Relaxed structures from a DFT study of Hf on Ir's site at the 1/2⟨110⟩ 60° dislocation in Ir (Fm-3m)

They can include metastable forms and reference structures, such as a clean host or a free molecule. Learned potentials proposed many of the starting structures, and made any amorphous part.

The defect in the dipole's cell (HfIr629), relaxed in PBEsol with the first 420 atoms held:
630
Lattice="41.2196 0 -0.6772 1.2199 26.5685 0.7014 0 0 8.1259" pbc="T T T"
Ir 24.336 1.26 -0.314
Ir 35.643 3.057 -0.193
Ir 30.854 3.17 -0.224
Ir 26.027 3.374 -0.24
Ir 32.51 5.323 -0.163
Ir 27.737 5.492 -0.171
Ir 22.82 5.698 -0.175
Ir 40.429 3.069 -0.131
Ir 37.247 5.254 -0.142
Ir 34.148 7.5 -0.118
Ir 38.822 7.468 -0.115
Ir 29.502 7.641 -0.119
Ir 24.94 7.872 -0.109
Ir 20.484 8.04 -0.073
Ir 26.536 10.019 -0.053
Ir 16.011 7.983 0.024
Ir 21.998 10.23 -0.01
Ir 23.564 12.403 0.025
Ir 17.475 10.246 0.074
Ir 19.005 12.484 0.07
Ir 15.953 14.682 0.139
Ir 20.551 14.695 0.09
Ir 22.118 16.889 0.12
Ir 12.946 10.178 0.213
Ir 14.444 12.432 0.158
Ir 11.351 14.57 0.23
Ir 23.715 19.074 0.159
Ir 11.497 7.925 0.259
Ir 9.859 12.287 0.304
Ir 23.893 25.694 0.313
Ir 8.376 9.992 0.387
Ir 5.27 12.09 0.448
Ir 6.76 14.384 0.36
Ir 2.274 7.549 0.544
Ir 6.922 7.704 0.468
Ir 3.773 9.811 0.503
Ir 2.463 0.949 0.604
Ir 3.997 3.19 0.607
Ir 0.762 5.301 0.563
Ir 5.506 5.436 0.586
Ir 7.292 1.122 0.678
Ir 8.803 3.365 0.669
Ir 10.305 5.602 0.677
Ir 12.145 1.304 0.775
Ir 17.028 1.386 0.948
Ir 13.699 3.519 0.879
Ir 21.9 1.357 1.022
Ir 18.641 3.585 1.041
Ir 26.766 1.15 1.052
Ir 33.252 3.097 1.143
Ir 28.447 3.265 1.122
Ir 23.597 3.489 1.104
Ir 15.245 5.711 1.092
Ir 38.034 3.048 1.187
Ir 34.88 5.274 1.2
Ir 39.614 5.263 1.228
Ir 30.131 5.398 1.186
Ir 25.317 5.599 1.183
Ir 20.22 5.746 1.175
Ir 36.484 7.469 1.239
Ir 41.159 7.496 1.235
Ir 31.819 7.558 1.235
Ir 27.206 7.746 1.238
Ir 18.258 8.008 1.315
Ir 22.705 7.995 1.259
Ir 24.265 10.141 1.319
Ir 19.733 10.259 1.379
Ir 25.842 12.299 1.363
Ir 21.284 12.469 1.398
Ir 22.851 14.649 1.43
Ir 5.482 23.209 1.39
Ir 6.988 25.452 1.382
Ir 13.752 7.978 1.495
Ir 15.216 10.219 1.49
Ir 16.726 12.467 1.462
Ir 13.652 14.636 1.533
Ir 18.251 14.704 1.465
Ir 15.171 16.891 1.512
Ir 19.802 16.921 1.481
Ir 12.038 19.034 1.535
Ir 16.707 19.131 1.51
Ir 21.382 19.122 1.511
Ir 8.789 21.141 1.481
Ir 13.537 21.285 1.504
Ir 18.272 21.353 1.531
Ir 10.291 23.387 1.456
Ir 15.081 23.522 1.514
Ir 11.82 25.629 1.454
Ir 12.154 12.372 1.579
Ir 9.054 14.484 1.645
Ir 10.546 16.768 1.584
Ir 7.398 18.868 1.626
Ir 23.007 21.306 1.554
Ir 24.653 23.467 1.613
Ir 19.867 23.557 1.579
Ir 16.652 25.742 1.564
Ir 21.483 25.749 1.647
Ir 9.222 7.81 1.74
Ir 10.664 10.097 1.656
Ir 7.565 12.187 1.735
Ir 5.95 16.577 1.71
Ir 26.309 25.604 1.682
Ir 6.079 9.893 1.807
Ir 4.466 14.286 1.794
Ir 0.049 0.886 1.904
Ir 1.602 3.119 1.934
Ir 3.131 5.362 1.928
Ir 4.603 7.618 1.871
Ir 1.461 9.747 1.895
Ir 2.972 12.011 1.86
Ir 4.875 1.031 1.997
Ir 6.399 3.274 1.99
Ir 7.892 5.521 1.958
Ir 9.719 1.218 2.072
Ir 11.224 3.461 2.081
Ir 14.583 1.353 2.225
Ir 19.468 1.397 2.347
Ir 16.165 3.555 2.34
Ir 12.782 5.647 2.277
Ir 24.336 1.26 2.395
Ir 21.138 3.581 2.435
Ir 35.643 3.057 2.515
Ir 30.854 3.17 2.485
Ir 26.027 3.374 2.469
Ir 32.51 5.323 2.546
Ir 27.737 5.492 2.538
Ir 17.706 5.741 2.507
Ir 22.82 5.698 2.534
Ir 40.429 3.069 2.577
Ir 37.247 5.254 2.567
Ir 34.148 7.5 2.59
Ir 38.822 7.468 2.594
Ir 29.502 7.641 2.589
Ir 24.94 7.872 2.6
Ir 20.484 8.04 2.636
Ir 16.011 7.983 2.732
Ir 26.536 10.019 2.656
Ir 21.998 10.23 2.698
Ir 23.564 12.403 2.733
Ir 4.559 25.355 2.693
Ir 17.475 10.246 2.783
Ir 19.005 12.484 2.778
Ir 15.953 14.682 2.848
Ir 20.551 14.695 2.799
Ir 17.486 16.921 2.847
Ir 22.118 16.889 2.828
Ir 6.395 21.055 2.807
Ir 11.166 21.22 2.848
Ir 7.888 23.301 2.78
Ir 12.688 23.464 2.837
Ir 9.407 25.544 2.772
Ir 12.946 10.178 2.922
Ir 14.444 12.432 2.867
Ir 11.351 14.57 2.938
Ir 12.857 16.839 2.896
Ir 9.711 18.96 2.923
Ir 14.371 19.093 2.871
Ir 19.045 19.142 2.863
Ir 23.715 19.074 2.867
Ir 15.905 21.333 2.87
Ir 20.639 21.343 2.898
Ir 17.475 23.554 2.904
Ir 14.233 25.7 2.857
Ir 11.497 7.925 2.968
Ir 9.859 12.287 3.013
Ir 8.244 16.68 2.993
Ir 22.258 23.529 2.953
Ir 23.893 25.694 3.022
Ir 19.07 25.762 2.969
Ir 8.376 9.992 3.096
Ir 6.76 14.384 3.069
Ir 5.106 18.754 3.079
Ir 6.922 7.704 3.177
Ir 3.773 9.811 3.212
Ir 5.27 12.09 3.156
Ir 2.463 0.949 3.312
Ir 3.997 3.19 3.316
Ir 0.762 5.301 3.272
Ir 5.506 5.436 3.295
Ir 2.274 7.549 3.253
Ir 7.292 1.122 3.386
Ir 8.803 3.365 3.377
Ir 10.305 5.602 3.386
Ir 12.145 1.304 3.484
Ir 13.699 3.519 3.587
Ir 17.028 1.386 3.657
Ir 21.9 1.357 3.731
Ir 18.641 3.585 3.749
Ir 26.766 1.15 3.761
Ir 28.447 3.265 3.831
Ir 23.597 3.489 3.813
Ir 15.245 5.711 3.801
Ir 38.034 3.048 3.895
Ir 33.252 3.097 3.852
Ir 34.88 5.274 3.908
Ir 39.614 5.263 3.937
Ir 30.131 5.398 3.894
Ir 25.317 5.599 3.892
Ir 20.22 5.746 3.883
Ir 36.484 7.469 3.947
Ir 41.159 7.496 3.944
Ir 31.819 7.558 3.943
Ir 27.206 7.746 3.947
Ir 18.258 8.008 4.023
Ir 22.705 7.995 3.968
Ir 24.265 10.141 4.028
Ir 19.733 10.259 4.088
Ir 25.842 12.299 4.071
Ir 21.284 12.469 4.106
Ir 22.851 14.649 4.139
Ir 5.482 23.209 4.098
Ir 6.988 25.452 4.091
Ir 13.752 7.978 4.203
Ir 15.216 10.219 4.199
Ir 16.726 12.467 4.17
Ir 13.652 14.636 4.241
Ir 18.251 14.704 4.174
Ir 15.171 16.891 4.221
Ir 19.802 16.921 4.19
Ir 12.038 19.034 4.244
Ir 16.707 19.132 4.218
Ir 21.382 19.122 4.219
Ir 8.789 21.141 4.19
Ir 13.537 21.285 4.213
Ir 18.272 21.353 4.239
Ir 10.291 23.387 4.164
Ir 15.081 23.522 4.222
Ir 11.82 25.629 4.163
Ir 12.154 12.372 4.288
Ir 10.546 16.768 4.292
Ir 7.398 18.868 4.335
Ir 23.007 21.306 4.263
Ir 24.653 23.467 4.322
Ir 19.867 23.557 4.287
Ir 16.652 25.742 4.273
Ir 9.222 7.81 4.449
Ir 10.664 10.097 4.365
Ir 7.565 12.187 4.444
Ir 9.054 14.484 4.353
Ir 5.95 16.577 4.419
Ir 26.309 25.604 4.39
Ir 21.483 25.749 4.355
Ir 6.079 9.893 4.516
Ir 4.466 14.286 4.503
Ir 0.049 0.886 4.613
Ir 1.602 3.119 4.642
Ir 3.131 5.362 4.637
Ir 4.603 7.618 4.579
Ir 1.461 9.747 4.604
Ir 2.972 12.011 4.569
Ir 4.875 1.031 4.705
Ir 6.399 3.274 4.699
Ir 7.892 5.521 4.667
Ir 9.719 1.218 4.78
Ir 11.224 3.461 4.79
Ir 14.583 1.353 4.933
Ir 16.165 3.555 5.048
Ir 12.782 5.647 4.985
Ir 24.336 1.26 5.103
Ir 19.468 1.397 5.056
Ir 21.138 3.581 5.144
Ir 35.643 3.057 5.224
Ir 30.854 3.17 5.194
Ir 26.027 3.374 5.178
Ir 27.737 5.492 5.246
Ir 17.706 5.741 5.216
Ir 22.82 5.698 5.243
Ir 40.429 3.069 5.286
Ir 32.51 5.323 5.254
Ir 37.247 5.254 5.275
Ir 34.148 7.5 5.299
Ir 38.822 7.468 5.302
Ir 29.502 7.641 5.298
Ir 24.94 7.872 5.308
Ir 20.484 8.04 5.344
Ir 16.011 7.983 5.441
Ir 26.536 10.019 5.365
Ir 21.998 10.23 5.407
Ir 23.564 12.403 5.442
Ir 4.559 25.355 5.402
Ir 17.475 10.246 5.492
Ir 19.005 12.484 5.487
Ir 20.551 14.695 5.508
Ir 22.118 16.889 5.537
Ir 6.395 21.055 5.516
Ir 7.888 23.301 5.489
Ir 12.688 23.464 5.546
Ir 9.407 25.544 5.481
Ir 12.946 10.178 5.63
Ir 14.444 12.432 5.576
Ir 11.351 14.57 5.647
Ir 15.953 14.682 5.556
Ir 12.857 16.839 5.605
Ir 17.486 16.921 5.556
Ir 9.711 18.96 5.631
Ir 14.371 19.093 5.58
Ir 19.045 19.142 5.572
Ir 23.715 19.074 5.576
Ir 11.166 21.22 5.557
Ir 15.905 21.333 5.579
Ir 20.639 21.343 5.607
Ir 17.475 23.554 5.613
Ir 14.233 25.7 5.565
Ir 11.497 7.925 5.676
Ir 9.859 12.287 5.722
Ir 8.244 16.68 5.702
Ir 22.258 23.529 5.662
Ir 23.893 25.694 5.73
Ir 19.07 25.762 5.678
Ir 8.376 9.992 5.804
Ir 6.76 14.384 5.778
Ir 5.106 18.754 5.788
Ir 6.922 7.704 5.885
Ir 3.773 9.811 5.921
Ir 5.27 12.09 5.865
Ir 2.463 0.949 6.021
Ir 3.997 3.19 6.024
Ir 0.762 5.301 5.981
Ir 5.506 5.436 6.003
Ir 2.274 7.549 5.961
Ir 7.292 1.122 6.095
Ir 8.803 3.365 6.086
Ir 10.305 5.602 6.094
Ir 12.145 1.304 6.192
Ir 13.699 3.519 6.296
Ir 17.028 1.386 6.366
Ir 21.9 1.357 6.439
Ir 26.766 1.15 6.47
Ir 28.447 3.265 6.539
Ir 23.597 3.489 6.521
Ir 18.641 3.585 6.458
Ir 15.245 5.711 6.509
Ir 38.034 3.048 6.604
Ir 33.252 3.097 6.561
Ir 34.88 5.274 6.617
Ir 39.614 5.263 6.645
Ir 30.131 5.398 6.603
Ir 25.317 5.599 6.6
Ir 20.22 5.746 6.592
Ir 36.484 7.469 6.656
Ir 41.159 7.496 6.652
Ir 31.819 7.558 6.652
Ir 27.206 7.746 6.655
Ir 18.258 8.008 6.732
Ir 22.705 7.995 6.677
Ir 24.265 10.141 6.737
Ir 19.733 10.259 6.796
Ir 25.842 12.299 6.78
Ir 21.284 12.469 6.815
Ir 22.851 14.649 6.848
Ir 5.482 23.209 6.807
Ir 6.988 25.452 6.799
Ir 13.752 7.978 6.912
Ir 15.216 10.219 6.908
Ir 16.726 12.467 6.879
Ir 18.251 14.704 6.882
Ir 15.171 16.891 6.929
Ir 19.802 16.921 6.899
Ir 16.707 19.132 6.927
Ir 21.382 19.122 6.928
Ir 8.789 21.141 6.899
Ir 13.537 21.285 6.922
Ir 18.272 21.353 6.948
Ir 10.291 23.387 6.873
Ir 15.081 23.522 6.931
Ir 11.82 25.629 6.871
Ir 12.154 12.372 6.997
Ir 13.652 14.636 6.95
Ir 10.546 16.768 7.001
Ir 7.398 18.868 7.043
Ir 12.038 19.034 6.952
Ir 23.007 21.306 6.971
Ir 24.653 23.467 7.03
Ir 19.867 23.557 6.996
Ir 16.652 25.742 6.982
Ir 10.664 10.097 7.074
Ir 9.054 14.484 7.062
Ir 5.95 16.577 7.128
Ir 26.309 25.604 7.099
Ir 21.483 25.749 7.064
Ir 9.222 7.81 7.158
Ir 6.079 9.893 7.224
Ir 7.565 12.187 7.153
Ir 4.466 14.286 7.211
Ir 0.049 0.886 7.322
Ir 3.131 5.362 7.346
Ir 4.603 7.618 7.288
Ir 1.461 9.747 7.313
Ir 2.972 12.011 7.277
Ir 4.875 1.031 7.414
Ir 1.602 3.119 7.351
Ir 6.399 3.274 7.407
Ir 7.892 5.521 7.376
Ir 9.719 1.218 7.489
Ir 11.224 3.461 7.498
Ir 14.583 1.353 7.642
Ir 12.782 5.647 7.694
Ir 19.468 1.397 7.765
Ir 16.165 3.555 7.757
Ir 21.138 3.581 7.852
Ir 17.706 5.741 7.925
Ir 4.559 25.355 8.11
Ir 6.395 21.055 8.225
Ir 7.888 23.301 8.198
Ir 9.407 25.544 8.19
Ir 12.857 16.839 8.313
Ir 17.486 16.921 8.265
Ir 9.711 18.96 8.34
Ir 14.371 19.093 8.289
Ir 19.045 19.142 8.28
Ir 11.166 21.22 8.266
Ir 15.905 21.333 8.287
Ir 20.639 21.343 8.316
Ir 12.688 23.464 8.254
Ir 17.475 23.554 8.321
Ir 14.233 25.7 8.274
Ir 8.244 16.68 8.411
Ir 22.258 23.529 8.371
Ir 19.07 25.762 8.387
Ir 5.106 18.754 8.497
Ir 34.022 0.877 -0.26
Ir 29.192 1.038 -0.292
Ir 38.858 0.862 -0.188
Ir 35.734 9.694 -0.085
Ir 40.365 9.702 -0.111
Ir 31.113 9.806 -0.073
Ir 37.291 11.903 -0.062
Ir 38.818 14.139 -0.053
Ir 40.333 16.382 -0.072
Ir 41.806 18.625 -0.056
Ir 32.693 11.977 -0.035
Ir 28.115 12.175 -0.008
Ir 34.264 14.163 0.001
Ir 29.699 14.338 0.034
Ir 35.811 16.372 0.033
Ir 25.142 14.568 0.064
Ir 31.27 16.488 0.081
Ir 26.719 16.736 0.108
Ir 32.815 18.605 0.104
Ir 37.321 18.571 0.076
Ir 35.325 20.972 0.146
Ir 28.323 18.897 0.162
Ir 30.195 21.038 0.213
Ir 25.384 21.241 0.206
Ir 40.251 20.882 0.267
Ir 31.912 23.141 0.296
Ir 27.06 23.377 0.269
Ir 28.735 25.494 0.34
Ir 3.663 16.477 0.445
Ir 36.907 23.062 0.36
Ir 38.489 25.235 0.432
Ir 33.599 25.286 0.371
Ir 2.171 14.21 0.516
Ir 41.788 23.075 0.471
Ir 0.67 11.952 0.553
Ir 31.609 0.944 1.075
Ir 36.439 0.854 1.122
Ir 33.421 9.736 1.276
Ir 38.05 9.681 1.259
Ir 28.819 9.904 1.289
Ir 34.99 11.932 1.309
Ir 39.589 11.917 1.265
Ir 30.4 12.07 1.333
Ir 36.541 14.134 1.333
Ir 41.1 14.161 1.255
Ir 38.068 16.367 1.342
Ir 3.974 20.984 1.345
Ir 2.137 25.279 1.273
Ir 31.97 14.207 1.374
Ir 27.425 14.461 1.405
Ir 33.54 16.383 1.412
Ir 29.004 16.622 1.45
Ir 39.544 18.633 1.4
Ir 24.424 16.827 1.468
Hf 35.043 18.733 1.48
Ir 30.604 18.771 1.505
Ir 26.029 18.999 1.514
Ir 32.736 20.907 1.563
Ir 37.755 20.858 1.586
Ir 27.775 21.15 1.565
Ir 29.477 23.265 1.632
Ir 39.334 23.045 1.743
Ir 34.375 23.056 1.656
Ir 36.042 25.231 1.749
Ir 31.164 25.38 1.705
Ir 1.383 16.408 1.886
Ir 2.837 18.653 1.852
Ir 40.919 25.244 1.85
Ir 34.023 0.878 2.449
Ir 29.192 1.038 2.416
Ir 1.482 20.936 2.432
Ir 38.858 0.862 2.522
Ir 35.734 9.695 2.622
Ir 40.366 9.702 2.598
Ir 31.113 9.805 2.636
Ir 37.291 11.902 2.641
Ir 40.334 16.38 2.635
Ir 41.807 18.621 2.645
Ir 32.692 11.974 2.678
Ir 28.115 12.175 2.701
Ir 38.818 14.137 2.657
Ir 34.263 14.164 2.711
Ir 29.7 14.339 2.745
Ir 35.807 16.367 2.734
Ir 3.049 23.115 2.667
Ir 25.142 14.568 2.772
Ir 31.271 16.49 2.787
Ir 26.72 16.736 2.815
Ir 37.32 18.566 2.807
Ir 32.808 18.615 2.885
Ir 28.324 18.896 2.862
Ir 30.198 21.038 2.918
Ir 25.384 21.24 2.915
Ir 40.253 20.883 2.984
Ir 35.313 20.964 3.003
Ir 31.915 23.145 2.991
Ir 27.059 23.377 2.978
Ir 28.735 25.494 3.047
Ir 36.899 23.055 3.058
Ir 38.489 25.235 3.142
Ir 33.601 25.288 3.07
Ir 2.171 14.21 3.225
Ir 3.663 16.476 3.154
Ir 41.789 23.074 3.181
Ir 0.67 11.952 3.261
Ir 31.607 0.947 3.783
Ir 36.437 0.852 3.832
Ir 33.421 9.734 3.984
Ir 38.049 9.685 3.97
Ir 28.818 9.903 3.998
Ir 34.99 11.919 4.016
Ir 39.591 11.913 3.972
Ir 30.399 12.067 4.043
Ir 36.545 14.113 4.048
Ir 41.102 14.16 3.962
Ir 2.136 25.279 3.982
Ir 31.982 14.232 4.081
Ir 27.425 14.46 4.113
Ir 33.552 16.408 4.117
Ir 38.073 16.355 4.056
Ir 39.564 18.622 4.111
Ir 3.976 20.984 4.054
Ir 29 16.62 4.159
Ir 24.423 16.827 4.177
Ir 35.064 18.589 4.188
Ir 30.571 18.775 4.23
Ir 26.029 18.999 4.223
Ir 32.687 20.938 4.27
Ir 37.789 20.865 4.292
Ir 27.778 21.15 4.272
Ir 29.48 23.268 4.34
Ir 34.334 23.088 4.38
Ir 31.166 25.38 4.411
Ir 39.327 23.05 4.454
Ir 36.038 25.229 4.457
Ir 1.384 16.408 4.594
Ir 2.838 18.652 4.561
Ir 40.916 25.243 4.559
Ir 29.191 1.036 5.125
Ir 1.496 20.938 5.142
Ir 34.021 0.88 5.158
Ir 38.852 0.857 5.229
Ir 35.734 9.69 5.332
Ir 40.367 9.703 5.306
Ir 31.114 9.806 5.344
Ir 40.339 16.372 5.343
Ir 37.289 11.91 5.352
Ir 32.692 11.98 5.385
Ir 28.116 12.178 5.41
Ir 38.825 14.13 5.364
Ir 34.261 14.157 5.42
Ir 35.813 16.357 5.449
Ir 41.799 18.627 5.362
Ir 3.054 23.118 5.375
Ir 29.704 14.343 5.453
Ir 25.142 14.568 5.481
Ir 31.277 16.501 5.497
Ir 26.717 16.737 5.524
Ir 37.296 18.596 5.513
Ir 32.837 18.647 5.555
Ir 28.326 18.897 5.576
Ir 35.207 20.884 5.634
Ir 30.194 21.046 5.629
Ir 25.388 21.242 5.623
Ir 40.251 20.892 5.688
Ir 31.9 23.151 5.706
Ir 27.061 23.378 5.687
Ir 36.838 23.03 5.766
Ir 38.47 25.221 5.85
Ir 33.596 25.292 5.781
Ir 28.734 25.495 5.757
Ir 2.171 14.21 5.933
Ir 3.663 16.475 5.862
Ir 41.797 23.075 5.89
Ir 0.67 11.953 5.97
Ir 31.608 0.946 6.493
Ir 36.436 0.852 6.54
Ir 33.421 9.734 6.693
Ir 38.049 9.686 6.675
Ir 28.818 9.903 6.706
Ir 34.99 11.92 6.727
Ir 39.59 11.912 6.683
Ir 30.399 12.067 6.75
Ir 36.545 14.112 6.741
Ir 41.102 14.16 6.674
Ir 2.138 25.28 6.69
Ir 31.981 14.233 6.793
Ir 27.424 14.46 6.822
Ir 33.55 16.411 6.837
Ir 38.074 16.359 6.751
Ir 39.565 18.62 6.793
Ir 3.971 20.985 6.761
Ir 28.999 16.618 6.867
Ir 24.423 16.827 6.886
Ir 35.064 18.582 6.886
Ir 30.573 18.772 6.914
Ir 26.029 18.999 6.93
Ir 32.674 20.933 6.987
Ir 37.792 20.868 7.01
Ir 27.777 21.15 6.983
Ir 29.479 23.268 7.05
Ir 34.317 23.093 7.071
Ir 31.165 25.38 7.124
Ir 39.339 23.051 7.159
Ir 36.033 25.225 7.166
Ir 1.384 16.409 7.304
Ir 2.84 18.651 7.265
Ir 40.92 25.246 7.266
Ir 1.494 20.937 7.853
Ir 3.053 23.117 8.085
